Relaxed structures from a DFT study of an adlayer of N(CH3)2 on Si-terminated C49-TiSi2(021) (axes a < c < b)

They can include metastable forms and reference structures, such as a clean host or a free molecule. Learned potentials proposed many of the starting structures, and made any amorphous part.

A slab (C8H24N4Si60Ti30), relaxed in rev-vdW-DF2 with the first 50 atoms held:
126
Lattice="11.7086 0 0 -1.6479 11.592 0 0 0 25" pbc="T T F"
Si 1.822 2.099 6
Si 10.859 4.418 6
Si 8.188 6.736 6
Si 5.517 9.055 6
Si 2.845 11.373 6
Si 8.806 2.053 6.371
Si 6.135 4.371 6.371
Si 3.464 6.689 6.371
Si 0.793 9.008 6.371
Si 9.83 11.326 6.371
Ti 7.108 0.096 7.026
Ti 4.437 2.414 7.026
Ti 1.766 4.732 7.026
Ti -0.906 7.051 7.026
Ti 8.132 9.369 7.026
Ti 11.299 2.226 7.299
Ti 8.627 4.544 7.299
Ti 5.956 6.863 7.299
Ti 3.285 9.181 7.299
Ti 0.614 11.499 7.299
Si 9.6 0.269 7.954
Si 6.929 2.587 7.954
Si 4.258 4.906 7.954
Si 1.586 7.224 7.954
Si -1.085 9.543 7.954
Si 4.876 0.222 8.325
Si 2.205 2.541 8.325
Si -0.466 4.859 8.325
Si 8.571 7.177 8.325
Si 5.9 9.496 8.325
Si 0.732 0.844 9.162
Si 9.77 3.162 9.162
Si 7.098 5.481 9.162
Si 4.427 7.799 9.162
Si 1.756 10.117 9.162
Si 7.717 0.797 9.533
Si 5.045 3.115 9.533
Si 2.374 5.434 9.533
Si -0.297 7.752 9.533
Si 8.74 10.07 9.533
Ti 3.347 1.158 10.188
Ti 0.676 3.477 10.188
Ti 9.713 5.795 10.188
Ti 7.042 8.114 10.188
Ti 4.371 10.432 10.188
Ti 10.209 0.97 10.46
Ti 7.538 3.289 10.46
Ti 4.866 5.607 10.46
Ti 2.195 7.926 10.46
Ti -0.476 10.244 10.46
Si 5.842 1.334 11.109
Si 3.171 3.668 11.135
Si 0.497 5.981 11.121
Si 9.545 8.289 11.145
Si 6.887 10.611 11.143
Si 1.102 1.28 11.482
Si 10.176 3.616 11.491
Si 7.474 5.915 11.481
Si 4.806 8.223 11.483
Si 2.153 10.576 11.49
Si 8.697 1.906 12.318
Si 5.995 4.224 12.3
Si 3.336 6.54 12.326
Si 0.698 8.889 12.315
Si 9.699 11.197 12.328
Si 3.923 1.839 12.774
Si 1.238 4.159 12.809
Si 10.271 6.459 12.848
Si 4.957 11.101 12.762
Si 7.643 8.779 12.893
Ti 11.223 2.167 13.333
Ti 8.564 4.436 13.251
Ti 5.888 6.77 13.33
Ti 3.227 9.123 13.284
Ti 0.568 11.431 13.292
Ti 6.443 2.024 13.56
Ti 1.079 6.716 13.581
Ti 10.205 9.013 13.568
Ti 3.764 4.349 13.708
Ti 7.454 11.311 13.717
Si 4.717 0.043 14.206
Si 2.018 2.321 14.248
Si -0.612 4.723 14.304
Si 8.369 6.86 14.333
Si 5.683 9.291 14.27
Si 8.865 2.187 14.63
Si 6.251 4.434 14.593
Si 3.517 6.826 14.637
Si 9.95 11.417 14.639
Si 0.834 9.064 14.767
N 2.873 3.298 15.574
N 6.5 10.339 15.573
H 6.526 0.105 15.877
H 4.464 1.904 15.879
H 1.308 4.714 15.906
H 8.155 9.046 15.906
H 10.637 7.491 16.002
N 8.65 6.789 16.065
C 3.806 2.565 16.457
C 2.017 4.1 16.473
N 1.04 9.312 16.499
C 7.458 9.667 16.471
C 5.614 11.125 16.455
H 0.654 11.374 16.514
H 6.673 6.213 16.557
C 9.887 7.151 16.73
H 1.283 7.253 16.851
H 7.874 0.245 17.034
H 4.435 3.293 16.995
C 7.667 6.3 17.016
H 8.034 10.435 17.015
H 2.659 4.771 17.068
C 1.163 10.611 17.122
H 3.244 1.962 17.194
H 1.449 3.443 17.158
H 6.921 9.037 17.203
H 5.076 10.457 17.155
H 2.223 10.927 17.235
H 10.313 6.282 17.27
C 1.486 8.218 17.34
H 7.959 5.309 17.419
H 9.722 7.964 17.468
H 2.576 8.264 17.548
H 7.583 6.997 17.872
H 0.7 10.6 18.127
H 0.954 8.238 18.309

A slab (C8H24N4Si60Ti30), relaxed in rev-vdW-DF2 with the first 50 atoms held:
126
Lattice="11.7086 0 0 -1.6479 11.592 0 0 0 25" pbc="T T F"
Si 1.822 2.099 6
Si 10.859 4.418 6
Si 8.188 6.736 6
Si 5.517 9.055 6
Si 2.845 11.373 6
Si 8.806 2.053 6.371
Si 6.135 4.371 6.371
Si 3.464 6.689 6.371
Si 0.793 9.008 6.371
Si 9.83 11.326 6.371
Ti 7.108 0.096 7.026
Ti 4.437 2.414 7.026
Ti 1.766 4.732 7.026
Ti -0.906 7.051 7.026
Ti 8.132 9.369 7.026
Ti 11.299 2.226 7.299
Ti 8.627 4.544 7.299
Ti 5.956 6.863 7.299
Ti 3.285 9.181 7.299
Ti 0.614 11.499 7.299
Si 9.6 0.269 7.954
Si 6.929 2.587 7.954
Si 4.258 4.906 7.954
Si 1.586 7.224 7.954
Si -1.085 9.543 7.954
Si 4.876 0.222 8.325
Si 2.205 2.541 8.325
Si -0.466 4.859 8.325
Si 8.571 7.177 8.325
Si 5.9 9.496 8.325
Si 0.732 0.844 9.162
Si 9.77 3.162 9.162
Si 7.098 5.481 9.162
Si 4.427 7.799 9.162
Si 1.756 10.117 9.162
Si 7.717 0.797 9.533
Si 5.045 3.115 9.533
Si 2.374 5.434 9.533
Si -0.297 7.752 9.533
Si 8.74 10.07 9.533
Ti 3.347 1.158 10.188
Ti 0.676 3.477 10.188
Ti 9.713 5.795 10.188
Ti 7.042 8.114 10.188
Ti 4.371 10.432 10.188
Ti 10.209 0.97 10.46
Ti 7.538 3.289 10.46
Ti 4.866 5.607 10.46
Ti 2.195 7.926 10.46
Ti -0.476 10.244 10.46
Si 5.86 1.34 11.142
Si 3.178 3.658 11.118
Si 0.501 5.985 11.141
Si 9.539 8.293 11.118
Si 6.867 10.616 11.115
Si 1.129 1.303 11.498
Si 10.136 3.597 11.493
Si 7.498 5.933 11.502
Si 4.825 8.264 11.502
Si 2.139 10.543 11.488
Si 8.671 1.914 12.331
Si 3.341 6.555 12.31
Si 0.675 8.861 12.332
Si 9.736 11.212 12.342
Si 6.039 4.254 12.359
Si 7.614 8.785 12.726
Si 3.941 1.825 12.776
Si 1.258 4.15 12.794
Si 10.266 6.476 12.829
Si 4.963 11.067 12.842
Ti 11.244 2.147 13.308
Ti 8.541 4.478 13.336
Ti 5.899 6.797 13.273
Ti 3.228 9.081 13.341
Ti 0.553 11.438 13.291
Ti 3.802 4.341 13.571
Ti 10.113 9.026 13.585
Ti 7.494 11.288 13.589
Ti 6.421 2.041 13.708
Ti 1.097 6.666 13.708
Si 2.065 2.354 14.225
Si 3.04 11.588 14.246
Si -0.653 4.642 14.252
Si 8.368 7.103 14.29
Si 5.859 9.289 14.317
Si 8.898 2.122 14.643
Si 3.587 6.751 14.613
Si 0.833 9.145 14.64
Si 6.139 4.404 14.826
Si 9.801 11.344 14.809
N 5.498 0.953 15.595
N 0.204 5.625 15.575
H 1.806 4.245 15.887
H 10.308 7 15.899
H 5.516 11.231 15.877
H 3.879 2.296 15.952
N 0.006 0.027 16.522
C 6.442 0.218 16.464
C 4.606 1.696 16.512
H 11.376 2.096 16.516
H 8.462 4.511 16.521
N 6.378 4.762 16.536
C 1.137 4.899 16.461
C -0.651 6.436 16.467
H 4.318 4.937 16.932
H 10.184 9.558 16.914
H 1.753 5.634 17.007
H -0.016 7.155 17.011
H 7.003 0.947 17.073
C 0.182 1.332 17.119
H 5.221 2.373 17.127
C 7.681 5.02 17.108
H 7.927 6.104 17.118
H 4.249 11.122 17.136
H 4.062 0.996 17.175
H 1.251 1.629 17.184
H 0.578 4.289 17.195
H 10.543 5.788 17.201
C 5.284 5.238 17.364
C -1.23 10.515 17.37
H 5.282 6.343 17.462
H -0.131 10.493 17.529
H 11.466 1.345 18.14
H 7.723 4.648 18.149
H 5.361 4.807 18.38
H 9.991 10.594 18.358

A slab (C8H24N4Si60Ti30), relaxed in rev-vdW-DF2 with the first 50 atoms held:
126
Lattice="11.7086 0 0 -1.6479 11.592 0 0 0 25" pbc="T T F"
Si 1.822 2.099 6
Si 10.859 4.418 6
Si 8.188 6.736 6
Si 5.517 9.055 6
Si 2.845 11.373 6
Si 8.806 2.053 6.371
Si 6.135 4.371 6.371
Si 3.464 6.689 6.371
Si 0.793 9.008 6.371
Si 9.83 11.326 6.371
Ti 7.108 0.096 7.026
Ti 4.437 2.414 7.026
Ti 1.766 4.732 7.026
Ti -0.906 7.051 7.026
Ti 8.132 9.369 7.026
Ti 11.299 2.226 7.299
Ti 8.627 4.544 7.299
Ti 5.956 6.863 7.299
Ti 3.285 9.181 7.299
Ti 0.614 11.499 7.299
Si 9.6 0.269 7.954
Si 6.929 2.587 7.954
Si 4.258 4.906 7.954
Si 1.586 7.224 7.954
Si -1.085 9.543 7.954
Si 4.876 0.222 8.325
Si 2.205 2.541 8.325
Si -0.466 4.859 8.325
Si 8.571 7.177 8.325
Si 5.9 9.496 8.325
Si 0.732 0.844 9.162
Si 9.77 3.162 9.162
Si 7.098 5.481 9.162
Si 4.427 7.799 9.162
Si 1.756 10.117 9.162
Si 7.717 0.797 9.533
Si 5.045 3.115 9.533
Si 2.374 5.434 9.533
Si -0.297 7.752 9.533
Si 8.74 10.07 9.533
Ti 3.347 1.158 10.188
Ti 0.676 3.477 10.188
Ti 9.713 5.795 10.188
Ti 7.042 8.114 10.188
Ti 4.371 10.432 10.188
Ti 10.209 0.97 10.46
Ti 7.538 3.289 10.46
Ti 4.866 5.607 10.46
Ti 2.195 7.926 10.46
Ti -0.476 10.244 10.46
Si 5.857 1.338 11.134
Si 3.169 3.654 11.109
Si 0.496 5.992 11.143
Si 9.533 8.3 11.146
Si 6.875 10.607 11.121
Si 1.129 1.304 11.491
Si 10.137 3.593 11.487
Si 7.476 5.912 11.481
Si 4.818 8.264 11.488
Si 2.14 10.546 11.479
Si 8.674 1.902 12.329
Si 6.011 4.213 12.305
Si 3.332 6.558 12.315
Si 0.683 8.858 12.313
Si 9.735 11.217 12.331
Si 3.941 1.825 12.767
Si 1.254 4.149 12.769
Si 4.96 11.089 12.804
Si 10.282 6.487 12.899
Si 7.623 8.758 12.855
Ti 5.855 6.784 13.246
Ti 11.245 2.153 13.297
Ti 8.548 4.461 13.333
Ti 3.235 9.094 13.326
Ti 0.562 11.445 13.279
Ti 3.77 4.345 13.559
Ti 10.162 9.065 13.568
Ti 7.501 11.286 13.587
Ti 6.438 2.02 13.713
Ti 1.109 6.662 13.709
Si 4.677 0 14.244
Si 2.055 2.349 14.206
Si -0.632 4.628 14.278
Si 8.269 6.926 14.336
Si 5.767 9.328 14.286
Si 8.914 2.118 14.643
Si 6.183 4.497 14.601
Si 3.59 6.765 14.624
Si 0.87 9.147 14.617
Si 9.84 11.369 14.798
N 5.514 0.977 15.575
N 0.297 5.603 15.571
H 3.93 2.378 15.875
H 1.85 4.165 15.876
H 10.476 7.047 15.924
H 5.493 11.221 15.905
N 8.179 7.165 16.075
H 8.295 9.275 16.09
N 0.093 0.082 16.508
C 6.428 0.238 16.473
C 4.641 1.78 16.458
H 11.201 2.096 16.504
C 1.221 4.858 16.45
H 8.227 5.095 16.523
C -0.49 6.465 16.474
C 8.062 8.439 16.763
H -0.937 9.696 16.885
H 1.882 5.576 16.963
C 7.939 6.053 16.98
H 0.196 7.161 16.986
H 6.999 0.964 17.075
H 4.076 1.122 17.146
C 0.124 1.408 17.086
H 1.153 1.83 17.098
H 5.267 2.467 17.05
H 7.033 8.594 17.148
H 4.207 11.168 17.15
H 0.653 4.288 17.208
H 10.704 5.851 17.236
H 6.87 5.991 17.274
C -0.867 10.697 17.333
H 0.21 10.938 17.452
H 8.754 8.474 17.626
H 8.531 6.184 17.905
H 11.459 1.381 18.127
H -1.32 10.662 18.341

A slab (C8H24N4Si60Ti30), relaxed in rev-vdW-DF2 with the first 50 atoms held:
126
Lattice="11.7086 0 0 -1.6479 11.592 0 0 0 25" pbc="T T F"
Si 1.822 2.099 6
Si 10.859 4.418 6
Si 8.188 6.736 6
Si 5.517 9.055 6
Si 2.845 11.373 6
Si 8.806 2.053 6.371
Si 6.135 4.371 6.371
Si 3.464 6.689 6.371
Si 0.793 9.008 6.371
Si 9.83 11.326 6.371
Ti 7.108 0.096 7.026
Ti 4.437 2.414 7.026
Ti 1.766 4.732 7.026
Ti -0.906 7.051 7.026
Ti 8.132 9.369 7.026
Ti 11.299 2.226 7.299
Ti 8.627 4.544 7.299
Ti 5.956 6.863 7.299
Ti 3.285 9.181 7.299
Ti 0.614 11.499 7.299
Si 9.6 0.269 7.954
Si 6.929 2.587 7.954
Si 4.258 4.906 7.954
Si 1.586 7.224 7.954
Si -1.085 9.543 7.954
Si 4.876 0.222 8.325
Si 2.205 2.541 8.325
Si -0.466 4.859 8.325
Si 8.571 7.177 8.325
Si 5.9 9.496 8.325
Si 0.732 0.844 9.162
Si 9.77 3.162 9.162
Si 7.098 5.481 9.162
Si 4.427 7.799 9.162
Si 1.756 10.117 9.162
Si 7.717 0.797 9.533
Si 5.045 3.115 9.533
Si 2.374 5.434 9.533
Si -0.297 7.752 9.533
Si 8.74 10.07 9.533
Ti 3.347 1.158 10.188
Ti 0.676 3.477 10.188
Ti 9.713 5.795 10.188
Ti 7.042 8.114 10.188
Ti 4.371 10.432 10.188
Ti 10.209 0.97 10.46
Ti 7.538 3.289 10.46
Ti 4.866 5.607 10.46
Ti 2.195 7.926 10.46
Ti -0.476 10.244 10.46
Si 5.859 1.339 11.142
Si 3.178 3.657 11.118
Si 0.501 5.986 11.141
Si 9.54 8.292 11.116
Si 6.868 10.615 11.116
Si 1.13 1.302 11.498
Si 10.135 3.6 11.491
Si 7.496 5.933 11.502
Si 4.824 8.266 11.502
Si 2.135 10.543 11.491
Si 8.672 1.914 12.325
Si 3.342 6.557 12.312
Si 0.675 8.86 12.336
Si 9.732 11.216 12.342
Si 6.037 4.253 12.356
Si 7.619 8.781 12.725
Si 3.938 1.825 12.786
Si 1.257 4.152 12.787
Si 10.266 6.47 12.828
Si 4.969 11.068 12.843
Ti 11.246 2.155 13.299
Ti 8.539 4.475 13.334
Ti 5.897 6.799 13.273
Ti 3.231 9.084 13.344
Ti 0.545 11.434 13.302
Ti 3.8 4.342 13.571
Ti 10.117 9.006 13.586
Ti 7.513 11.285 13.585
Ti 6.428 2.043 13.703
Ti 1.097 6.659 13.714
Si 4.697 0.001 14.25
Si 2.054 2.362 14.227
Si -0.657 4.633 14.25
Si 8.366 7.093 14.287
Si 5.868 9.292 14.318
Si 8.912 2.118 14.633
Si 3.585 6.753 14.616
Si 0.837 9.132 14.648
Si 6.14 4.41 14.821
Si 9.848 11.302 14.807
N 5.518 0.962 15.593
N 0.197 5.607 15.576
H 1.818 4.251 15.883
H 10.302 6.986 15.902
H 5.532 11.238 15.874
H 3.876 2.278 15.959
N 0.013 0.017 16.52
C 6.464 0.232 16.462
C 4.646 1.725 16.512
H 8.461 4.504 16.515
N 6.379 4.775 16.529
C 1.117 4.864 16.463
C -0.659 6.418 16.469
H 0.461 11.571 16.524
H 4.321 4.969 16.928
H 8.014 11.438 16.899
H -0.026 7.136 17.015
C 1.276 0.374 17.126
H 7.028 0.964 17.064
H 5.266 2.448 17.065
H 0.549 4.205 17.148
C 7.684 5.018 17.104
H 1.697 5.588 17.06
H 7.94 6.099 17.119
H 4.273 11.14 17.142
H 4.158 1.044 17.233
H 1.416 1.475 17.2
H 10.532 5.768 17.199
C 10.565 0.271 17.36
C 5.29 5.263 17.357
H 10.388 1.357 17.518
H 5.299 6.369 17.453
H 7.723 4.639 18.143
H -0.302 11.541 18.144
H 5.365 4.834 18.374
H 9.057 11.392 18.35

A slab (C10H30N5Si60Ti30), relaxed in rev-vdW-DF2 with the first 50 atoms held:
135
Lattice="11.7086 0 0 -1.6479 11.592 0 0 0 25" pbc="T T F"
Si 1.822 2.099 6
Si 10.859 4.418 6
Si 8.188 6.736 6
Si 5.517 9.055 6
Si 2.845 11.373 6
Si 8.806 2.053 6.371
Si 6.135 4.371 6.371
Si 3.464 6.689 6.371
Si 0.793 9.008 6.371
Si 9.83 11.326 6.371
Ti 7.108 0.096 7.026
Ti 4.437 2.414 7.026
Ti 1.766 4.732 7.026
Ti -0.906 7.051 7.026
Ti 8.132 9.369 7.026
Ti 11.299 2.226 7.299
Ti 8.627 4.544 7.299
Ti 5.956 6.863 7.299
Ti 3.285 9.181 7.299
Ti 0.614 11.499 7.299
Si 9.6 0.269 7.954
Si 6.929 2.587 7.954
Si 4.258 4.906 7.954
Si 1.586 7.224 7.954
Si -1.085 9.543 7.954
Si 4.876 0.222 8.325
Si 2.205 2.541 8.325
Si -0.466 4.859 8.325
Si 8.571 7.177 8.325
Si 5.9 9.496 8.325
Si 0.732 0.844 9.162
Si 9.77 3.162 9.162
Si 7.098 5.481 9.162
Si 4.427 7.799 9.162
Si 1.756 10.117 9.162
Si 7.717 0.797 9.533
Si 5.045 3.115 9.533
Si 2.374 5.434 9.533
Si -0.297 7.752 9.533
Si 8.74 10.07 9.533
Ti 3.347 1.158 10.188
Ti 0.676 3.477 10.188
Ti 9.713 5.795 10.188
Ti 7.042 8.114 10.188
Ti 4.371 10.432 10.188
Ti 10.209 0.97 10.46
Ti 7.538 3.289 10.46
Ti 4.866 5.607 10.46
Ti 2.195 7.926 10.46
Ti -0.476 10.244 10.46
Si 5.862 1.342 11.137
Si 3.177 3.656 11.111
Si 0.501 5.984 11.133
Si 9.533 8.297 11.122
Si 6.874 10.608 11.141
Si 1.13 1.303 11.492
Si 10.137 3.599 11.486
Si 7.499 5.929 11.495
Si 4.803 8.229 11.483
Si 2.134 10.54 11.483
Si 8.669 1.919 12.32
Si 6.033 4.242 12.342
Si 3.324 6.537 12.299
Si 0.662 8.856 12.327
Si 9.736 11.205 12.316
Si 3.932 1.827 12.76
Si 1.257 4.156 12.78
Si 10.272 6.473 12.813
Si 7.599 8.783 12.842
Si 4.972 11.1 12.888
Ti 11.251 2.156 13.296
Ti 8.542 4.478 13.329
Ti 5.896 6.757 13.257
Ti 3.213 9.08 13.328
Ti 0.555 11.439 13.281
Ti 3.801 4.337 13.562
Ti 10.112 9.029 13.584
Ti 7.531 11.332 13.567
Ti 6.407 2.055 13.698
Ti 1.095 6.665 13.699
Si 2.055 2.362 14.207
Si -0.65 4.643 14.243
Si 4.673 0.008 14.254
Si 8.402 7.031 14.283
Si 5.691 9.187 14.318
Si 8.906 2.143 14.627
Si 3.588 6.74 14.594
Si 0.842 9.144 14.636
Si 6.137 4.407 14.814
Si 9.866 11.377 14.767
N 5.45 1.048 15.573
N 0.207 5.622 15.572
H 3.788 2.345 15.925
H 1.805 4.236 15.875
H 10.322 7.006 15.905
H 5.514 11.417 15.9
H 7.997 9.655 16.01
N 5.95 9.157 16.056
N 0.014 0.045 16.498
C 6.464 0.45 16.459
C 4.512 1.738 16.482
H 11.319 2.103 16.492
H 8.478 4.487 16.473
N 6.387 4.684 16.539
C 1.143 4.893 16.453
C -0.64 6.433 16.469
H 3.921 8.754 16.512
C 7.197 9.458 16.735
H 7.031 1.262 16.946
H 4.329 4.877 16.933
H 10.341 9.583 16.866
H 1.765 5.626 16.994
H 0.001 7.144 17.017
C 4.904 8.806 17
H 3.964 1.002 17.103
C 0.122 1.35 17.111
H 5.092 2.397 17.142
C 7.69 4.861 17.144
H 1.178 1.676 17.227
H 0.585 4.285 17.191
H 10.549 5.785 17.2
H 4.324 11.438 17.242
C -1.178 10.554 17.348
H 7.908 5.93 17.352
H 7.512 8.604 17.369
H 7.094 10.347 17.392
C 5.295 4.956 17.451
H 5.113 7.83 17.475
H -0.09 10.614 17.561
H 4.844 9.556 17.81
H 5.37 5.971 17.885
H 11.362 1.343 18.113
H 7.753 4.305 18.1
H 5.298 4.242 18.299
H 9.994 10.575 18.316

A slab (C10H30N5Si60Ti30), relaxed in rev-vdW-DF2 with the first 50 atoms held:
135
Lattice="11.7086 0 0 -1.6479 11.592 0 0 0 25" pbc="T T F"
Si 1.822 2.099 6
Si 10.859 4.418 6
Si 8.188 6.736 6
Si 5.517 9.055 6
Si 2.845 11.373 6
Si 8.806 2.053 6.371
Si 6.135 4.371 6.371
Si 3.464 6.689 6.371
Si 0.793 9.008 6.371
Si 9.83 11.326 6.371
Ti 7.108 0.096 7.026
Ti 4.437 2.414 7.026
Ti 1.766 4.732 7.026
Ti -0.906 7.051 7.026
Ti 8.132 9.369 7.026
Ti 11.299 2.226 7.299
Ti 8.627 4.544 7.299
Ti 5.956 6.863 7.299
Ti 3.285 9.181 7.299
Ti 0.614 11.499 7.299
Si 9.6 0.269 7.954
Si 6.929 2.587 7.954
Si 4.258 4.906 7.954
Si 1.586 7.224 7.954
Si -1.085 9.543 7.954
Si 4.876 0.222 8.325
Si 2.205 2.541 8.325
Si -0.466 4.859 8.325
Si 8.571 7.177 8.325
Si 5.9 9.496 8.325
Si 0.732 0.844 9.162
Si 9.77 3.162 9.162
Si 7.098 5.481 9.162
Si 4.427 7.799 9.162
Si 1.756 10.117 9.162
Si 7.717 0.797 9.533
Si 5.045 3.115 9.533
Si 2.374 5.434 9.533
Si -0.297 7.752 9.533
Si 8.74 10.07 9.533
Ti 3.347 1.158 10.188
Ti 0.676 3.477 10.188
Ti 9.713 5.795 10.188
Ti 7.042 8.114 10.188
Ti 4.371 10.432 10.188
Ti 10.209 0.97 10.46
Ti 7.538 3.289 10.46
Ti 4.866 5.607 10.46
Ti 2.195 7.926 10.46
Ti -0.476 10.244 10.46
Si 5.862 1.341 11.137
Si 3.176 3.655 11.11
Si 0.5 5.984 11.134
Si 9.533 8.297 11.122
Si 6.874 10.609 11.143
Si 1.13 1.304 11.492
Si 10.136 3.599 11.487
Si 7.498 5.929 11.495
Si 4.803 8.23 11.483
Si 2.135 10.539 11.483
Si 8.669 1.92 12.323
Si 6.033 4.242 12.341
Si 3.324 6.537 12.296
Si 0.663 8.855 12.328
Si 9.735 11.205 12.314
Si 3.931 1.826 12.759
Si 1.255 4.155 12.78
Si 10.271 6.474 12.814
Si 7.6 8.783 12.841
Si 4.974 11.098 12.89
Ti 11.252 2.157 13.296
Ti 8.54 4.48 13.332
Ti 5.895 6.758 13.258
Ti 3.216 9.078 13.332
Ti 0.555 11.439 13.278
Ti 3.799 4.335 13.559
Ti 10.114 9.031 13.584
Ti 7.535 11.332 13.571
Ti 6.405 2.054 13.698
Ti 1.094 6.664 13.699
Si 4.67 0.004 14.249
Si 2.056 2.362 14.208
Si -0.652 4.642 14.244
Si 8.403 7.035 14.286
Si 5.697 9.186 14.327
Si 8.905 2.146 14.631
Si 3.586 6.735 14.59
Si 0.845 9.144 14.636
Si 6.133 4.406 14.813
Si 9.88 11.385 14.762
N 5.445 1.038 15.57
N 0.205 5.622 15.572
H 3.789 2.335 15.936
H 1.803 4.236 15.876
H 10.321 7.008 15.906
H 5.506 11.403 15.876
H 7.99 9.816 15.97
N 5.997 9.133 16.061
C 6.456 0.423 16.448
N 0.025 0.05 16.494
C 4.51 1.72 16.487
H 11.326 2.107 16.489
H 8.445 4.533 16.514
N 6.351 4.68 16.541
C 1.14 4.894 16.454
C -0.643 6.432 16.47
H 4.072 8.408 16.562
C 7.222 9.559 16.712
H 4.28 4.763 16.898
H -1.357 9.588 16.86
H 7.023 1.223 16.952
H 1.763 5.627 16.994
H -0.003 7.141 17.021
C 5.011 8.721 17.041
H 3.959 0.98 17.099
C 0.125 1.353 17.11
H 1.18 1.682 17.236
H 5.092 2.369 17.156
H 0.583 4.286 17.192
C 7.638 4.908 17.162
H 10.542 5.783 17.198
H 4.314 11.394 17.216
H 7.83 5.987 17.343
H 7.624 8.746 17.349
C -1.171 10.558 17.345
C 5.231 4.929 17.426
H 7.054 10.444 17.362
H 5.404 7.882 17.644
H -0.084 10.619 17.564
H 4.776 9.541 17.745
H 5.228 5.966 17.81
H 11.356 1.344 18.108
H 7.698 4.381 18.134
H 5.265 4.255 18.305
H 9.995 10.577 18.309

A slab (C10H30N5Si60Ti30), relaxed in rev-vdW-DF2 with the first 50 atoms held:
135
Lattice="11.7086 0 0 -1.6479 11.592 0 0 0 25" pbc="T T F"
Si 1.822 2.099 6
Si 10.859 4.418 6
Si 8.188 6.736 6
Si 5.517 9.055 6
Si 2.845 11.373 6
Si 8.806 2.053 6.371
Si 6.135 4.371 6.371
Si 3.464 6.689 6.371
Si 0.793 9.008 6.371
Si 9.83 11.326 6.371
Ti 7.108 0.096 7.026
Ti 4.437 2.414 7.026
Ti 1.766 4.732 7.026
Ti -0.906 7.051 7.026
Ti 8.132 9.369 7.026
Ti 11.299 2.226 7.299
Ti 8.627 4.544 7.299
Ti 5.956 6.863 7.299
Ti 3.285 9.181 7.299
Ti 0.614 11.499 7.299
Si 9.6 0.269 7.954
Si 6.929 2.587 7.954
Si 4.258 4.906 7.954
Si 1.586 7.224 7.954
Si -1.085 9.543 7.954
Si 4.876 0.222 8.325
Si 2.205 2.541 8.325
Si -0.466 4.859 8.325
Si 8.571 7.177 8.325
Si 5.9 9.496 8.325
Si 0.732 0.844 9.162
Si 9.77 3.162 9.162
Si 7.098 5.481 9.162
Si 4.427 7.799 9.162
Si 1.756 10.117 9.162
Si 7.717 0.797 9.533
Si 5.045 3.115 9.533
Si 2.374 5.434 9.533
Si -0.297 7.752 9.533
Si 8.74 10.07 9.533
Ti 3.347 1.158 10.188
Ti 0.676 3.477 10.188
Ti 9.713 5.795 10.188
Ti 7.042 8.114 10.188
Ti 4.371 10.432 10.188
Ti 10.209 0.97 10.46
Ti 7.538 3.289 10.46
Ti 4.866 5.607 10.46
Ti 2.195 7.926 10.46
Ti -0.476 10.244 10.46
Si 5.849 1.336 11.113
Si 3.173 3.667 11.133
Si 0.496 5.979 11.122
Si 9.547 8.289 11.14
Si 6.884 10.614 11.138
Si 1.101 1.283 11.482
Si 10.169 3.609 11.491
Si 7.47 5.911 11.483
Si 4.799 8.225 11.487
Si 2.156 10.575 11.494
Si 8.704 1.92 12.339
Si 5.994 4.218 12.302
Si 3.328 6.536 12.329
Si 0.698 8.895 12.331
Si 9.691 11.19 12.304
Si 3.929 1.839 12.775
Si 1.239 4.149 12.807
Si 10.271 6.461 12.844
Si 4.955 11.099 12.774
Si 7.644 8.775 12.897
Ti 8.565 4.432 13.248
Ti 11.212 2.155 13.319
Ti 5.876 6.767 13.328
Ti 3.218 9.115 13.301
Ti 0.566 11.438 13.284
Ti 6.474 2.023 13.564
Ti 1.073 6.688 13.589
Ti 10.211 9.013 13.565
Ti 3.767 4.339 13.703
Ti 7.443 11.328 13.695
Si 4.717 0.048 14.211
Si 2.018 2.316 14.24
Si -0.64 4.69 14.268
Si 8.358 6.848 14.308
Si 5.712 9.295 14.271
Si 6.26 4.432 14.599
Si 3.503 6.804 14.643
Si 9.942 11.414 14.602
Si 8.814 2.099 14.808
Si 0.823 9.016 14.796
N 2.873 3.286 15.572
N 6.513 10.343 15.581
H 6.461 0.002 15.926
H 4.495 1.929 15.868
H 1.275 4.668 15.907
H 8.227 9.118 15.931
N 8.557 6.869 16.055
H 10.661 7.046 16.13
H 11.153 2.055 16.459
N 9.08 2.398 16.528
C 3.796 2.541 16.452
C 2.023 4.095 16.47
H 6.479 6.962 16.454
H 3.143 9.087 16.516
N 1.062 9.367 16.51
C 7.539 9.77 16.472
C 5.599 11.071 16.485
C 9.815 6.782 16.777
H 7.043 2.75 16.93
C 7.413 6.6 16.909
H -0.993 9.651 16.87
H 8.114 10.598 16.922
H 7.832 0.22 17.046
H 4.379 3.264 17.049
H 2.66 4.809 17.018
H 3.231 1.88 17.139
C 10.387 2.445 17.146
H 7.286 5.516 17.106
C 2.363 9.598 17.099
H 2.62 10.679 17.124
H 1.504 3.445 17.199
H 9.993 5.758 17.164
H 5.134 10.37 17.203
H 7.059 9.198 17.286
C -0.021 9.883 17.326
C 8.016 2.757 17.444
H 10.676 3.481 17.419
H 0.038 10.986 17.447
H 9.805 7.471 17.644
H 8.173 3.766 17.872
H 7.544 7.103 17.884
H 10.405 1.834 18.071
H 2.389 9.214 18.136
H 7.965 2.048 18.295
H 0.011 9.43 18.334
